Relaxed crystal structures

SrNb2O6 (C2/c), relaxed in r2SCAN+rVV10:
{"group": "C2/c", "cell": {"a": 16.22, "b": 5.026, "c": 5.626, "beta": 89.21}, "sites": [["Sr", "4e", 0, 0.2822, 0.25], ["Nb", "8f", 0.1682, 0.2433, 0.6999], ["O", "8f", 0.0724, 0.1032, 0.6034], ["O", "8f", 0.1282, 0.4486, 0.9527], ["O", "8f", 0.2211, 0.052, 0.3667]]}

SrTa2O6 (C2/c), relaxed in r2SCAN+rVV10:
{"group": "C2/c", "cell": {"a": 16.568, "b": 4.951, "c": 5.588, "beta": 89.67}, "sites": [["Sr", "4e", 0, 0.2823, 0.25], ["Ta", "8f", 0.1683, 0.244, 0.6817], ["O", "8f", 0.0708, 0.1046, 0.6061], ["O", "8f", 0.1336, 0.4521, 0.9475], ["O", "8f", 0.2188, 0.0563, 0.3637]]}

GeNb2O6 (Cc), relaxed in r2SCAN+rVV10:
{"group": "Cc", "cell": {"a": 16.787, "b": 4.861, "c": 5.543, "beta": 90.27}, "sites": [["Ge", "4a", 0, 0.1935, 0], ["Nb", "4a", 0.1624, 0.2449, 0.6163], ["Nb", "4a", 0.326, 0.2573, 0.9751], ["O", "4a", 0.0599, 0.0766, 0.7047], ["O", "4a", 0.1318, 0.4557, 0.3615], ["O", "4a", 0.2086, 0.0642, 0.9527], ["O", "4a", 0.2717, 0.4351, 0.6544], ["O", "4a", 0.3493, 0.0442, 0.2421], ["O", "4a", 0.422, 0.4272, 0.9207]]}
